Relaxed structures: P-4m2 AlInAs2(112) [zincblende (110)] on Fd-3m Ge(100)

2 cells of AlInAs2(112) on 6 of Ge(100), with [11-1] along [011]; the film is strained by +2.5% and −3.7% in the plane and −0.1% along its normal. The learned potential PET-MAD placed the film on the substrate, for up to three pairs of terminations. DFT then relaxed up to 6 Å on each side of the interface, with the rest of the substrate held and the rest of the film rigid, and the same atoms of each slab alone.

The interface (22 Al, 44 As, 96 Ge, 12 H and 22 In atoms), relaxed in r2SCAN+rVV10:
196
Lattice="8.0016 0 0 0 12.0024 0 0 0 60.48" pbc="T T F"
H 1.194 2.016 7.663
H 2.812 2.007 7.669
H 5.195 2.016 7.663
H 6.813 2.007 7.669
H 1.194 6.016 7.663
H 2.812 6.008 7.669
H 5.195 6.016 7.663
H 6.813 6.008 7.669
H 1.194 10.017 7.663
H 2.812 10.009 7.669
H 5.195 10.017 7.663
H 6.813 10.009 7.669
Ge 0.005 2.009 8.608
Ge 4.006 2.009 8.608
Ge 0.005 6.01 8.608
Ge 4.006 6.01 8.608
Ge 0.005 10.011 8.608
Ge 4.006 10.011 8.608
Ge 0.003 0.008 9.985
Ge 4.004 0.008 9.985
Ge 0.003 4.009 9.985
Ge 4.004 4.009 9.985
Ge 0.003 8.01 9.985
Ge 4.004 8.01 9.985
Ge 2.004 0.005 11.394
Ge 6.004 0.005 11.394
Ge 2.004 4.005 11.394
Ge 6.004 4.005 11.394
Ge 2.004 8.006 11.394
Ge 6.004 8.006 11.394
Ge 2.001 2.004 12.815
Ge 6.002 2.004 12.815
Ge 2.001 6.005 12.815
Ge 6.002 6.005 12.815
Ge 2.001 10.006 12.815
Ge 6.002 10.006 12.815
Ge 0 2 14.232
Ge 4.001 2 14.232
Ge 0 6.001 14.232
Ge 4.001 6.001 14.232
Ge 0 10.002 14.232
Ge 4.001 10.002 14.232
Ge 0 0 15.646
Ge 4.001 0 15.646
Ge 0 4.001 15.646
Ge 4.001 4.001 15.646
Ge 0 8.002 15.646
Ge 4.001 8.002 15.646
Ge 2 0 17.061
Ge 6.001 0 17.061
Ge 2 4.001 17.061
Ge 6.001 4.001 17.061
Ge 2 8.002 17.061
Ge 6.001 8.002 17.061
Ge 2 2 18.475
Ge 6.001 2 18.475
Ge 2 6.001 18.475
Ge 6.001 6.001 18.475
Ge 2 10.002 18.475
Ge 6.001 10.002 18.475
Ge 0 2 19.89
Ge 4.001 2 19.89
Ge 0 6.001 19.89
Ge 4.001 6.001 19.89
Ge 0 10.002 19.89
Ge 4.001 10.002 19.89
Ge 0 0 21.304
Ge 4.001 0 21.304
Ge 0 4.001 21.304
Ge 4.001 4.001 21.304
Ge 0 8.002 21.304
Ge 4.001 8.002 21.304
Ge 2 0 22.719
Ge 6.001 0 22.719
Ge 2 4.001 22.719
Ge 6.001 4.001 22.719
Ge 2 8.002 22.719
Ge 6.001 8.002 22.719
Ge 2 2 24.133
Ge 6.001 2 24.133
Ge 2 6.001 24.133
Ge 6.001 6.001 24.133
Ge 2 10.002 24.133
Ge 6.001 10.002 24.133
Ge 4.002 1.988 25.524
Ge 4.001 6.011 25.451
Ge 8.001 1.959 25.595
Ge 8 5.989 25.582
Ge 4.001 10.035 25.555
Ge 7.998 10.044 25.614
Ge 4 4.045 26.818
Ge 3.992 7.955 26.856
Ge 4.017 0.038 27.001
Ge 7.999 3.969 26.997
Ge 7.995 8.006 27.003
Ge 7.996 0.013 27.162
Ge 5.915 4.037 28.315
Ge 2.082 4.075 28.309
Ge 2.055 7.9 28.347
Ge 5.929 7.877 28.341
Ge 2.075 0.004 28.564
Ge 5.939 11.985 28.619
Ge 2.72 2.148 29.714
Ge 5.25 2.129 29.746
Ge 5.252 9.81 29.669
Ge 2.729 9.856 29.65
Ge 5.784 5.948 29.86
Ge 2.209 5.983 29.882
In 7.921 11.9 31.255
In 7.953 4.985 31.418
Al 4.023 5.014 31.652
As 2.096 3.33 31.797
As 5.878 3.243 31.878
As 1.899 9.998 31.917
As 6.108 9.78 31.951
Al 4.048 10.849 32.545
As 4.051 6.494 33.63
As 7.875 6.371 33.737
In 1.918 7.991 33.671
Al 6.001 7.966 33.698
As 7.84 0.386 33.962
As 4.054 0.666 34.04
In 1.836 1.974 34.011
Al 6.064 1.999 34.005
As 6.061 9.41 35.755
As 6.054 3.58 35.863
In 3.954 5.095 35.863
Al 7.969 5.076 35.874
As 1.852 9.403 35.937
Al 7.959 10.965 35.924
In 3.956 10.926 36.001
As 1.869 3.561 36.052
As 0.041 0.486 37.888
As 0.041 6.487 37.888
Al 1.953 2.015 37.977
In 5.96 2.034 37.983
Al 1.953 8.016 37.977
In 5.96 8.036 37.983
As 3.87 0.496 38.074
As 3.87 6.497 38.074
As 2.027 3.487 39.963
As 2.027 9.488 39.963
As 5.856 3.497 40.149
Al 3.939 5.016 40.053
In 7.946 5.035 40.059
As 5.856 9.498 40.149
Al 3.939 11.017 40.053
In 7.946 11.036 40.059
As 4.012 0.486 42.038
As 4.012 6.487 42.038
In 1.93 2.034 42.134
Al 5.924 2.015 42.128
In 1.93 8.036 42.134
Al 5.924 8.016 42.128
As 7.841 0.496 42.224
As 7.841 6.497 42.224
As 5.998 3.487 44.113
As 5.998 9.488 44.113
In 3.915 5.035 44.209
Al 7.91 5.016 44.203
In 3.915 11.036 44.209
Al 7.91 11.017 44.203
As 1.825 3.497 44.3
As 1.825 9.498 44.3
As 7.983 0.486 46.188
As 7.983 6.487 46.188
Al 1.894 2.015 46.279
In 5.901 2.034 46.284
Al 1.894 8.016 46.279
In 5.901 8.036 46.284
As 3.811 0.496 46.375
As 3.811 6.497 46.375
As 1.971 3.443 48.294
Al 3.875 4.995 48.321
In 7.904 5.019 48.335
As 1.971 9.444 48.294
Al 3.875 10.997 48.321
In 7.904 11.02 48.335
As 5.806 3.481 48.463
As 5.806 9.482 48.463
As 3.954 0.511 50.281
As 3.954 6.513 50.281
As 7.786 0.486 50.515
Al 5.879 2.018 50.485
As 7.786 6.487 50.515
Al 5.879 8.019 50.485
In 1.864 2.056 50.566
In 1.864 8.057 50.566
In 3.9 4.616 52.023
Al 7.833 4.57 52.008
In 3.9 10.618 52.023
Al 7.833 10.571 52.008
As 5.961 3.203 52.635
As 5.961 9.204 52.635
As 1.77 3.43 52.837
As 1.77 9.431 52.837

The strained slab of P-4m2 AlInAs2(112) [zincblende (110)] alone (22 Al, 44 As and 22 In atoms), relaxed in r2SCAN+rVV10:
88
Lattice="8.0016 0 0 0 12.0024 0 0 0 34.56" pbc="T T F"
As 2.065 3.43 6.576
As 2.066 9.431 6.576
As 5.85 3.211 6.754
As 5.851 9.212 6.755
Al 3.993 4.574 7.432
In 7.923 4.615 7.359
Al 3.993 10.576 7.432
In 7.924 10.616 7.359
In 1.954 2.058 8.84
In 1.954 8.059 8.84
As 4.042 0.5 8.908
Al 5.955 2.035 8.917
As 4.042 6.501 8.908
Al 5.954 8.036 8.917
As 7.87 0.515 9.111
As 7.87 6.516 9.111
As 6.03 3.487 10.948
As 6.03 9.488 10.948
As 1.854 3.452 11.106
In 3.927 5.022 11.084
Al 7.955 5.007 11.08
As 1.854 9.454 11.106
In 3.927 11.023 11.084
Al 7.955 11.008 11.081
As 0.019 0.493 13.036
As 0.019 6.495 13.036
Al 1.931 2.022 13.126
In 5.938 2.042 13.132
Al 1.931 8.024 13.126
In 5.938 8.043 13.132
As 3.848 0.503 13.222
As 3.848 6.504 13.222
As 2.004 3.494 15.111
As 2.004 9.495 15.111
Al 3.916 5.023 15.201
In 7.924 5.042 15.207
Al 3.916 11.024 15.201
In 7.924 11.043 15.207
As 5.833 3.504 15.298
As 5.833 9.505 15.298
As 3.99 0.493 17.187
As 3.99 6.495 17.187
In 1.907 2.042 17.282
Al 5.902 2.022 17.277
In 1.907 8.043 17.282
Al 5.902 8.024 17.277
As 7.819 0.503 17.373
As 7.819 6.504 17.373
As 5.975 3.494 19.262
As 5.975 9.495 19.262
As 1.803 3.504 19.448
In 3.893 5.042 19.358
Al 7.887 5.023 19.352
As 1.803 9.505 19.448
In 3.893 11.043 19.358
Al 7.887 11.024 19.352
As 7.961 0.493 21.337
As 7.961 6.495 21.337
Al 1.871 2.022 21.427
In 5.878 2.042 21.433
Al 1.871 8.024 21.427
In 5.878 8.043 21.433
As 3.788 0.503 21.523
As 3.788 6.504 21.523
As 1.949 3.45 23.443
As 1.949 9.451 23.443
Al 3.852 5.003 23.47
In 7.882 5.026 23.484
Al 3.852 11.004 23.47
In 7.882 11.027 23.484
As 5.783 3.488 23.611
As 5.783 9.489 23.611
As 3.932 0.519 25.429
As 3.932 6.52 25.429
Al 5.857 2.025 25.634
Al 5.857 8.026 25.634
As 7.764 0.493 25.664
In 1.841 2.063 25.715
As 7.764 6.494 25.664
In 1.841 8.064 25.715
In 3.877 4.624 27.172
Al 7.81 4.577 27.157
In 3.877 10.625 27.172
Al 7.81 10.578 27.157
As 5.938 3.21 27.784
As 5.938 9.211 27.784
As 1.747 3.437 27.986
As 1.747 9.438 27.986
